Relaxed structures from a DFT study of an O vacancy near the interface of amorphous HfO2 on amorphous In3GaZn2O8

They can include metastable forms and reference structures, such as a clean host or a free molecule. Learned potentials proposed many of the starting structures, and made any amorphous part.

A reaction's end (Ga10Hf40In30O159Zn20), relaxed in r2SCAN:
259
Lattice="11 0 0 0 11 0 0 0 26.6804" pbc="T T T"
O 4.348 5.738 0.328
In 1.716 9.252 0.265
O 5.063 0.019 0.504
Ga 0.831 4.091 0.749
O 3.463 8.255 0.716
O 10.496 5.395 0.918
In 9.617 1.843 0.963
Zn 5.083 1.884 1.073
O 0.4 7.788 1.135
O 7.004 5.29 1.442
Zn 6.899 7.379 1.417
O 7.415 9.67 1.477
O 8.842 7.347 1.584
In 9.602 9.398 1.798
O 0.576 2.62 1.924
In 4.859 9.499 1.929
O 0.681 10.224 1.894
In 1.874 0.961 1.959
O 1.934 5.067 1.98
In 3.653 6.509 2.108
Zn 7.215 0.414 2.308
O 3.558 2.183 2.387
In 8.883 5.268 2.361
Ga 0.726 6.465 2.424
O 9.221 0.418 2.496
O 6.404 2.269 2.54
Zn 5.924 4.121 2.486
O 5.384 7.609 2.75
O 9.132 3.201 2.784
O 3.117 10.414 2.893
Zn 3.016 3.811 3.289
O 2.115 7.349 3.307
O 4.591 5.033 3.483
O 5.757 10.696 3.522
O 10.492 5.948 3.678
In 1.528 9.265 3.692
Zn 4.24 0.887 3.772
O 10.255 9.098 3.893
Zn 7.747 2.425 3.996
In -0.001 3.376 4.005
O 0.672 1.279 4.286
O 7.88 5.651 4.255
In 9.918 0.129 4.537
In 5.769 6.601 4.666
In 9.207 7.405 4.68
O 1.861 3.988 4.788
O 7.244 8.147 4.9
O 7.968 0.667 4.971
In 6.508 9.969 5.36
O 3.496 1.256 5.451
O 9.781 3.668 5.644
O 7.042 3.093 5.699
O 3.862 7.018 5.685
O 1.859 9.36 5.75
Ga 8.067 4.657 5.871
In 1.56 1.104 6.239
In 2.62 5.335 6.202
O 6.301 5.515 6.363
O 10.648 0.02 6.528
Ga 3.402 8.594 6.537
O 9.896 7.931 6.561
Ga 4.299 0.209 6.776
Zn 5.462 3.554 6.857
In 7.586 1.406 6.995
Zn 0.322 9.16 6.978
O 7.381 10.318 7.228
O 5.504 1.514 7.361
O 3.82 4.275 7.48
O 8.81 5.306 7.464
O 1.016 5.539 7.463
In 10.584 3.97 7.658
O 2.793 0.256 7.861
O 0.86 2.231 7.918
Ga 9.14 7.045 7.947
O 9.07 2.312 8.076
Zn 6.351 6.052 8.174
O 2.862 8.111 8.244
In 10.317 0.577 8.563
O 6.319 4.059 8.782
O 7.532 7.54 8.762
O 0.5 9.757 8.857
Zn 1.476 6.723 8.966
In 7.027 9.653 9.135
O 10.418 7.017 9.284
Zn 5.364 1.264 9.35
Zn 2.133 1.945 9.352
In 4.305 4.457 9.543
In 2.643 9.796 9.519
O 4.963 10.338 9.62
O 7.25 1.183 9.679
In 8.007 3.35 9.738
O 9.053 10.021 9.732
O 10.046 4.23 9.788
O 5.272 6.419 9.831
O 3.984 2.438 9.876
O 2.648 5.643 10.228
Ga 10.518 8.791 10.252
O 10.421 1.193 10.52
O 2.312 0.455 10.726
O 1.356 8.013 10.69
Ga 9.804 5.898 10.772
In 7.01 7.046 11.014
In 3.757 7.192 11.108
In 8.506 0.565 11.239
O 1.65 2.956 11.184
O 8.008 5.245 11.159
O 6.65 9.078 11.203
O 9.169 7.651 11.33
In 10.599 3.026 11.583
O 3.536 9.149 11.632
Ga 5.148 10.117 11.59
Zn 0.764 0.385 11.843
O 8.482 2.684 11.754
In 3.57 1.916 11.925
O 4.056 4.068 12.089
In 2.029 4.783 12.104
O 10.82 9.683 12.066
O 5.439 0.884 12.24
O 10.869 5.231 12.173
O 5.393 6.759 12.546
In 1.363 8.349 12.779
Zn 8.053 4.204 12.9
O 8.087 10.705 13.048
In 9.139 8.795 13.095
O 10.819 1.51 13.151
O 2.586 6.585 13.188
Ga 4.981 5.096 13.262
O 2.611 0.992 13.562
O 5.218 9.852 13.689
O 6.401 4.096 13.798
O 10.723 7.505 13.866
O 1.232 3.928 13.959
Zn 5.877 8.04 13.992
O 7.731 7.696 14.065
Hf 6.365 0.426 14.224
Zn 3.384 10.368 14.335
O 9.205 4.591 14.407
Hf 10.981 5.593 14.376
Zn 9.777 0.717 14.669
Hf 1.185 2.031 14.687
O 2.247 8.77 14.678
O 4.315 5.296 15
O 5.202 1.934 15.095
Hf 3.142 6.992 15.349
O 8.081 0.449 15.403
O 0.481 10.941 15.376
Zn 8.291 6.717 15.569
O 10.435 2.425 15.666
O 4.902 7.975 15.679
Hf 5.818 3.903 15.772
O 1.491 5.917 15.837
O 2.462 2.381 16.228
O 5.859 10.771 16.186
O 10.004 5.959 16.253
O 3.117 10.725 16.288
O 7.484 2.815 16.382
Hf 9.26 3.867 16.428
O 6.943 5.464 16.381
Hf 1.366 9.743 16.667
Hf 4.341 1.211 16.85
O 7.647 7.954 17.046
Hf 5.817 8.944 17.206
Hf 7.792 0.928 17.326
O 4.655 3.416 17.347
O 2.51 7.834 17.292
O 10.805 8.298 17.374
O 0.142 4.12 17.593
Hf 0.65 6.427 17.659
O 9.485 10.695 17.663
Hf 2.025 3.325 17.912
O 8.629 4.66 18.213
O 5.945 1.285 18.319
O 9.244 2.091 18.251
Hf 7.078 6.03 18.349
Hf 9.046 8.818 18.335
O 5.31 7.399 18.434
O 4.494 9.914 18.528
O 7.23 10.036 18.529
O 1.293 10.68 18.472
O 3.363 1.887 18.677
O 2.19 5.192 18.721
O 0.897 2.147 19.125
Hf 10.489 0.574 19.231
O 5.981 4.826 19.348
Hf 5.239 3.008 19.442
Hf 10.052 3.69 19.433
Hf 3.598 8.159 19.36
O 10.681 5.883 19.505
O 8.346 7.2 19.492
O 1.484 7.729 19.742
O 10.014 9.494 20
Hf 5.908 10.713 20.043
Hf 2.504 0.679 20.09
O 6.829 2.446 20.505
Hf 1.528 5.79 20.642
O 4.52 1.05 20.729
O 9.826 1.952 20.709
O 8.717 4.513 20.734
O 3.624 6.594 20.656
O 2.721 9.712 20.734
O 5.094 9.054 20.919
O 0.639 0.192 21.008
O 0.489 4.003 21.04
O 4.281 3.7 21.135
Hf 9.296 6.359 21.141
Hf 0.704 9.083 21.195
O 7.34 10.677 21.394
O 2.298 1.934 21.715
O 0.101 6.99 21.887
Hf 7.492 3.489 21.994
Hf 0.316 2.153 22.083
O 8.032 7.625 22.096
Hf 4.399 5.503 22.21
O 6.413 5.21 22.384
O 2.26 5.646 22.538
Hf 4.149 2.16 22.648
Hf 3.908 9.141 22.589
Hf 8.206 9.538 22.673
O 1.964 8.57 22.826
O 10.222 9.411 22.802
O 4.187 0.042 23.113
O 8.862 5.378 23.087
O 6.188 2.369 23.252
O 8.898 2.619 23.28
O 4.8 7.37 23.276
O 4.037 4.065 23.622
O 0.603 0.68 23.728
O 0.436 3.259 23.817
Hf 7.263 6.594 23.804
Hf 1.35 6.873 23.829
O 7.268 8.655 24.273
O 8.614 10.928 24.262
Hf 9.726 4.214 24.546
O 3.213 1.851 24.559
Hf 7.522 1.716 24.681
Hf 10.507 10.257 24.697
O 6.132 0.197 24.917
O 10.933 5.914 24.914
O 3.751 9.205 24.856
O 5.764 5.8 25.003
O 2.803 6.307 25.055
O 0.582 8.508 25.244
Hf 4.124 0.128 25.255
Hf 1.17 1.904 25.27
O 8.047 3.52 25.494
O 8.403 6.274 25.498
Hf 3.862 4.311 25.595
Hf 4.487 7.382 25.586
Hf 7.28 9.905 26.082
O 10.838 0.58 26.206
O 10.6 3.131 26.205
O 9.287 9.157 26.223
O 5.305 3.144 26.336
O 2.17 3.513 26.292
Zn 6.76 4.691 26.313
Hf 10.027 7.116 26.364
O 2.378 0.311 26.5
O 7.925 0.976 26.644
O 6.03 8.305 26.571

A reaction's end (Ga10H2Hf40In30O159Zn20), relaxed in HSE06:
261
Lattice="11 0 0 0 11 0 0 0 26.6804" pbc="T T T"
O 4.329 5.786 0.327
In 1.7 9.247 0.256
O 5.029 0.045 0.513
O 3.457 8.29 0.707
Ga 0.815 4.091 0.757
O 10.488 5.405 0.926
In 9.621 1.84 0.96
Zn 5.071 1.901 1.091
O 0.395 7.794 1.117
O 7.022 5.313 1.438
Zn 6.885 7.399 1.414
O 7.42 9.689 1.458
O 8.836 7.372 1.559
In 9.582 9.421 1.787
In 1.887 0.958 1.888
O 0.583 2.6 1.918
In 4.83 9.523 1.927
O 0.659 10.237 1.869
O 1.921 5.088 1.966
In 3.642 6.541 2.106
Zn 7.196 0.419 2.312
O 3.537 2.184 2.394
In 8.886 5.292 2.372
Ga 0.711 6.478 2.413
O 9.206 0.439 2.495
O 6.418 2.3 2.526
Zn 5.921 4.149 2.458
O 5.365 7.638 2.748
O 9.154 3.228 2.794
O 3.077 10.425 2.878
Zn 3.003 3.836 3.262
O 2.098 7.389 3.265
O 4.586 5.058 3.455
O 5.722 10.713 3.504
O 10.458 6.033 3.664
In 1.482 9.283 3.652
Zn 4.183 0.879 3.787
O 10.214 9.125 3.88
Zn 7.745 2.433 3.985
In 10.994 3.338 4.019
O 0.612 1.281 4.339
O 7.874 5.678 4.258
In 9.878 0.129 4.548
O 1.835 4.032 4.748
In 5.743 6.604 4.671
In 9.165 7.442 4.678
O 7.196 8.163 4.925
O 7.934 0.658 4.963
In 6.431 9.977 5.367
O 3.441 1.282 5.46
O 9.792 3.702 5.647
O 3.797 6.997 5.648
O 7.061 3.099 5.695
O 1.802 9.382 5.706
Ga 8.072 4.666 5.858
In 2.59 5.302 6.208
In 1.526 1.046 6.259
O 6.3 5.519 6.354
O 10.601 0.003 6.543
Ga 3.3 8.566 6.476
O 9.893 7.894 6.555
Ga 4.293 0.241 6.755
Zn 5.475 3.57 6.854
In 7.574 1.398 6.975
Zn 0.282 9.16 6.981
O 7.349 10.322 7.232
O 5.503 1.537 7.351
O 3.831 4.301 7.476
O 8.789 5.287 7.475
O 1.012 5.488 7.487
H 5.563 8.108 7.525
In 10.568 3.938 7.661
O 2.796 0.205 7.845
O 0.848 2.198 7.921
Ga 9.179 7.009 7.957
O 9.058 2.28 8.064
H 5.062 7.951 8.062
Zn 6.453 5.988 8.198
O 2.79 8.122 8.194
In 10.296 0.564 8.576
O 6.332 4.045 8.799
O 7.595 7.507 8.803
O 0.477 9.753 8.862
Zn 1.482 6.698 8.982
In 7.047 9.623 9.131
Zn 5.371 1.262 9.339
O 10.438 6.991 9.3
Zn 2.129 1.934 9.36
In 4.308 4.459 9.527
In 2.626 9.773 9.518
O 5.003 10.339 9.603
O 7.254 1.218 9.716
In 8.012 3.321 9.746
O 9.044 10.021 9.749
O 10.029 4.206 9.784
O 3.985 2.447 9.874
O 5.283 6.39 9.857
O 2.669 5.644 10.248
Ga 10.518 8.782 10.264
O 10.412 1.18 10.526
O 2.318 0.436 10.719
O 1.347 8.03 10.696
Ga 9.803 5.878 10.778
In 7.019 7.026 11.014
In 8.502 0.566 11.248
O 1.645 2.944 11.179
O 8.018 5.24 11.173
In 3.792 7.153 11.166
O 6.647 9.044 11.187
O 9.183 7.64 11.333
In 10.604 3.01 11.579
O 3.567 9.122 11.57
Ga 5.16 10.106 11.559
Zn 0.763 0.374 11.841
O 8.502 2.681 11.763
In 3.575 1.903 11.911
O 4.043 4.046 12.116
In 2.034 4.76 12.102
O 10.82 9.671 12.084
O 5.427 0.864 12.235
O 10.878 5.205 12.163
O 5.421 6.727 12.569
In 1.343 8.312 12.775
Zn 8.046 4.187 12.909
O 8.075 10.687 13.033
In 9.139 8.785 13.083
O 10.834 1.509 13.155
O 2.61 6.576 13.16
Ga 4.974 5.073 13.281
O 2.622 0.995 13.55
O 5.216 9.844 13.684
O 6.394 4.075 13.808
O 10.72 7.475 13.849
O 1.244 3.924 13.952
Zn 5.888 8.038 13.994
O 7.749 7.734 14.099
Hf 6.367 0.412 14.215
Zn 3.381 10.361 14.328
O 9.203 4.582 14.414
Hf 10.979 5.567 14.368
O 2.246 8.758 14.648
Zn 9.796 0.731 14.694
Hf 1.202 2.023 14.68
O 4.321 5.293 15.014
O 5.215 1.921 15.105
Hf 3.14 6.994 15.348
O 8.082 0.466 15.39
O 0.499 10.946 15.388
Zn 8.296 6.717 15.58
O 10.458 2.439 15.663
O 4.9 7.971 15.681
Hf 5.826 3.897 15.782
O 1.491 5.91 15.818
O 2.469 2.373 16.231
O 10.014 5.949 16.246
O 5.876 10.767 16.192
O 3.128 10.715 16.285
O 7.49 2.814 16.395
Hf 9.267 3.861 16.435
O 6.95 5.457 16.388
Hf 1.379 9.74 16.677
Hf 4.346 1.21 16.851
O 7.646 7.943 17.067
Hf 5.816 8.938 17.206
Hf 7.787 0.924 17.318
O 4.663 3.395 17.347
O 2.486 7.83 17.261
O 10.799 8.295 17.38
O 0.144 4.121 17.597
Hf 0.649 6.421 17.639
O 9.471 10.696 17.669
Hf 2.024 3.322 17.907
O 9.253 2.092 18.24
O 8.642 4.668 18.212
O 5.947 1.277 18.329
Hf 9.046 8.819 18.344
Hf 7.086 6.028 18.352
O 5.314 7.401 18.44
O 4.498 9.906 18.527
O 7.224 10.03 18.528
O 1.291 10.685 18.471
O 3.365 1.894 18.68
O 2.184 5.191 18.71
O 0.903 2.148 19.125
Hf 10.49 0.581 19.225
O 5.983 4.815 19.328
Hf 5.242 3.003 19.449
Hf 10.055 3.694 19.433
Hf 3.627 8.161 19.4
O 10.692 5.895 19.504
O 8.351 7.202 19.5
O 1.514 7.74 19.757
O 10.022 9.504 19.997
Hf 5.896 10.709 20.032
Hf 2.498 0.692 20.092
O 6.827 2.453 20.515
Hf 1.533 5.799 20.633
O 4.516 1.049 20.727
O 9.835 1.959 20.7
O 8.716 4.517 20.729
O 3.63 6.571 20.657
O 2.718 9.732 20.747
O 5.068 9.041 20.91
O 0.639 0.204 21.001
O 0.487 4.011 21.032
Hf 9.304 6.358 21.139
O 4.3 3.702 21.152
Hf 0.708 9.093 21.193
O 7.318 10.649 21.388
O 2.3 1.943 21.716
O 0.108 6.999 21.881
Hf 7.485 3.506 21.997
Hf 0.318 2.166 22.075
O 8.047 7.622 22.102
Hf 4.39 5.506 22.232
O 6.407 5.226 22.391
O 2.255 5.653 22.534
Hf 3.899 9.156 22.6
Hf 4.151 2.166 22.654
Hf 8.209 9.535 22.667
O 1.962 8.577 22.825
O 10.224 9.42 22.797
O 4.197 0.054 23.118
O 8.856 5.374 23.075
O 6.188 2.378 23.257
O 8.887 2.632 23.278
O 4.79 7.385 23.272
O 4.031 4.066 23.639
O 0.593 0.697 23.717
O 0.416 3.268 23.815
Hf 7.264 6.598 23.8
Hf 1.343 6.88 23.821
O 8.612 10.926 24.248
O 7.277 8.656 24.266
O 3.203 1.848 24.562
Hf 9.709 4.233 24.554
Hf 7.531 1.719 24.67
Hf 10.509 10.269 24.687
O 3.749 9.219 24.843
O 6.133 0.21 24.932
O 10.931 5.927 24.914
O 5.758 5.824 25.006
O 2.805 6.322 25.042
O 0.583 8.524 25.235
Hf 4.122 0.137 25.257
Hf 1.157 1.926 25.253
O 8.028 3.525 25.48
O 8.415 6.256 25.479
Hf 3.839 4.35 25.606
Hf 4.486 7.406 25.584
Hf 7.292 9.913 26.069
O 10.835 0.601 26.186
O 10.584 3.144 26.211
O 9.295 9.168 26.211
O 2.152 3.526 26.287
Zn 6.754 4.701 26.311
O 5.266 3.205 26.39
Hf 10.018 7.126 26.368
O 2.362 0.3 26.487
O 7.944 0.984 26.624
O 6.028 8.33 26.559

A reaction's end (Ga10H2Hf40In30O159Zn20), relaxed in HSE06:
261
Lattice="11 0 0 0 11 0 0 0 26.6804" pbc="T T T"
O 4.348 5.78 0.318
In 1.721 9.249 0.276
O 5.029 0.041 0.542
Ga 0.85 4.074 0.747
O 3.487 8.299 0.726
In 9.669 1.823 0.95
O 10.522 5.392 0.916
Zn 5.033 1.912 1.076
O 0.401 7.793 1.111
O 7.033 5.34 1.424
Zn 6.918 7.439 1.44
O 7.482 9.635 1.438
O 8.876 7.355 1.578
In 9.655 9.388 1.8
O 0.596 2.591 1.908
In 1.892 0.934 2.014
O 1.944 5.059 1.971
In 4.83 9.537 1.97
O 0.752 10.186 1.958
Zn 7.234 0.459 2.092
In 3.672 6.521 2.095
In 8.897 5.29 2.345
O 3.547 2.174 2.396
Zn 5.941 4.153 2.418
Ga 0.735 6.461 2.391
O 9.26 0.406 2.479
O 6.424 2.308 2.496
O 9.158 3.221 2.76
O 5.373 7.647 2.781
O 3.146 10.429 3.044
O 2.13 7.353 3.237
Zn 3.027 3.821 3.291
O 4.609 5.039 3.429
O 5.841 10.764 3.439
O 10.503 5.97 3.658
Zn 4.304 0.93 3.805
In 1.6 9.214 3.798
Zn 7.753 2.413 3.941
O 10.294 9.096 3.914
In 10.972 3.377 3.972
O 7.907 5.672 4.24
O 0.702 1.291 4.276
In 10.001 0.123 4.515
In 5.723 6.593 4.678
In 9.233 7.4 4.686
O 1.809 3.941 4.755
O 7.253 8.13 4.896
O 8.089 0.711 4.976
In 6.745 10.035 5.216
O 3.495 1.631 5.394
O 9.8 3.658 5.643
O 7.073 3.103 5.654
O 3.754 6.734 5.687
Ga 8.103 4.659 5.82
H 4.993 10.557 5.777
O 1.959 9.074 5.851
In 1.573 1.26 6.217
In 2.555 5.135 6.254
O 6.321 5.518 6.342
O 10.755 0.035 6.526
O 9.902 7.973 6.555
Ga 4.352 0.679 6.72
Ga 3.422 8.237 6.714
Zn 5.529 3.68 6.879
H 4.859 8.835 6.872
In 7.631 1.465 6.974
Zn 0.377 9.166 6.991
O 7.333 10.405 7.197
O 8.813 5.347 7.408
O 5.605 1.722 7.482
O 3.82 4.209 7.546
O 0.975 5.467 7.493
O 2.861 0.239 7.651
In 10.52 3.962 7.685
O 0.887 2.271 7.933
Ga 9.141 7.078 7.928
O 9.102 2.292 8.097
Zn 6.431 6.077 8.154
O 2.844 8.006 8.512
In 10.361 0.563 8.579
O 7.546 7.591 8.729
O 6.383 4.118 8.83
O 0.574 9.755 8.898
Zn 1.356 6.619 9.024
In 7.057 9.683 9.095
O 10.378 7.026 9.284
In 2.722 9.994 9.387
Zn 5.416 1.319 9.453
Zn 2.061 2.143 9.46
In 4.364 4.456 9.573
O 4.963 10.399 9.57
O 7.295 1.211 9.742
O 9.094 10.043 9.7
In 8.023 3.345 9.792
O 10.005 4.253 9.808
O 5.291 6.428 9.755
O 3.987 2.468 9.923
O 2.667 5.593 10.223
Ga 10.547 8.781 10.289
O 10.44 1.24 10.519
In 3.66 7.362 10.635
O 2.294 0.539 10.676
Ga 9.768 5.927 10.807
O 1.235 7.819 10.83
In 6.943 7.06 11.042
O 6.6 9.086 11.117
O 1.623 3.014 11.223
O 7.976 5.289 11.191
In 8.568 0.576 11.257
O 9.132 7.682 11.32
O 3.485 9.178 11.496
Ga 5.114 10.119 11.56
In 10.593 3.058 11.66
Zn 0.774 0.387 11.845
O 8.498 2.706 11.795
In 3.56 1.945 11.96
O 4.017 4.069 12.138
In 2.031 4.844 12.116
O 10.815 9.691 12.069
O 5.404 0.883 12.212
O 10.846 5.239 12.181
O 5.231 6.807 12.464
In 1.302 8.309 12.837
Zn 8.073 4.251 12.932
O 8.046 10.678 13.007
In 9.097 8.788 13.09
O 10.8 1.491 13.162
Ga 4.962 5.154 13.236
O 2.579 0.979 13.539
O 2.229 6.468 13.466
O 5.171 9.854 13.639
O 6.389 4.161 13.766
O 1.192 3.891 13.947
O 10.63 7.549 13.933
Zn 5.793 8.023 13.946
O 7.659 7.687 14.022
Hf 6.35 0.406 14.2
O 9.253 4.631 14.415
Hf 0.062 5.634 14.396
Zn 3.359 10.366 14.352
Zn 9.778 0.721 14.716
Hf 1.17 2.024 14.694
O 2.232 8.769 14.695
O 4.33 5.324 14.994
O 5.22 1.938 15.059
O 8.06 0.426 15.383
Hf 3.098 6.961 15.394
O 0.479 10.943 15.395
Zn 8.303 6.73 15.523
O 10.427 2.423 15.686
Hf 5.839 3.912 15.736
O 4.864 7.983 15.663
O 1.511 5.826 15.956
O 2.463 2.4 16.22
O 5.83 10.766 16.156
O 10.026 5.979 16.266
O 3.102 10.753 16.298
O 7.503 2.811 16.352
Hf 9.266 3.897 16.417
O 6.984 5.447 16.364
Hf 1.365 9.743 16.677
Hf 4.342 1.244 16.825
O 7.639 7.946 17.036
Hf 5.8 8.933 17.179
Hf 7.786 0.933 17.31
O 4.701 3.395 17.314
O 2.484 7.838 17.304
O 10.795 8.308 17.393
O 0.104 4.103 17.622
Hf 0.625 6.434 17.697
O 9.469 10.694 17.663
Hf 1.983 3.325 17.905
O 8.624 4.651 18.215
O 5.941 1.277 18.308
O 9.218 2.067 18.282
Hf 7.083 6.024 18.33
Hf 9.027 8.821 18.33
O 5.305 7.389 18.412
O 4.493 9.887 18.522
O 7.213 10.031 18.502
O 1.282 10.679 18.479
O 3.359 1.916 18.669
O 2.171 5.163 18.748
O 0.887 2.132 19.13
Hf 10.473 0.563 19.239
O 5.976 4.82 19.319
Hf 5.24 3.006 19.43
Hf 10.03 3.669 19.443
Hf 3.609 8.14 19.371
O 10.674 5.869 19.528
O 8.348 7.192 19.484
O 1.486 7.708 19.75
O 10.008 9.495 19.996
Hf 5.89 10.692 20.018
Hf 2.495 0.679 20.069
O 6.813 2.444 20.515
O 4.51 1.029 20.712
O 9.828 1.937 20.725
O 8.702 4.504 20.739
Hf 1.524 5.773 20.654
O 3.621 6.569 20.659
O 2.715 9.709 20.724
O 5.074 9.03 20.903
O 0.644 0.186 21.004
O 0.478 3.989 21.047
O 4.304 3.687 21.146
Hf 9.296 6.345 21.136
Hf 0.707 9.076 21.183
O 7.322 10.636 21.373
O 2.308 1.921 21.709
O 0.102 6.982 21.893
Hf 7.481 3.481 22
Hf 0.331 2.143 22.078
O 8.044 7.615 22.095
Hf 4.395 5.489 22.218
O 6.412 5.207 22.388
O 2.263 5.635 22.545
Hf 4.155 2.139 22.644
Hf 3.907 9.14 22.582
Hf 8.213 9.531 22.657
O 1.965 8.564 22.811
O 10.226 9.41 22.795
O 4.221 0.031 23.118
O 8.859 5.361 23.085
O 6.195 2.353 23.273
O 8.881 2.615 23.294
O 4.797 7.374 23.268
O 4.039 4.043 23.627
O 0.612 0.673 23.73
O 0.428 3.237 23.819
Hf 7.27 6.582 23.792
Hf 1.355 6.875 23.823
O 7.287 8.642 24.255
O 8.616 10.912 24.267
Hf 9.728 4.202 24.545
O 3.215 1.816 24.558
Hf 7.528 1.709 24.692
Hf 10.526 10.243 24.684
O 3.749 9.203 24.844
O 10.938 5.911 24.902
O 6.144 0.189 24.963
O 5.761 5.807 24.992
O 2.817 6.313 25.047
O 0.612 8.509 25.237
Hf 4.132 0.113 25.269
Hf 1.186 1.892 25.27
O 8.057 3.503 25.509
O 8.414 6.256 25.487
Hf 3.862 4.346 25.59
Hf 4.498 7.4 25.581
Hf 7.325 9.863 26.05
O 10.853 0.56 26.202
O 10.613 3.122 26.205
O 9.323 9.137 26.196
O 2.177 3.518 26.269
Zn 6.784 4.715 26.3
O 5.291 3.199 26.374
Hf 10.037 7.107 26.353
O 2.383 0.294 26.521
O 6.051 8.307 26.547
O 7.944 0.965 26.675
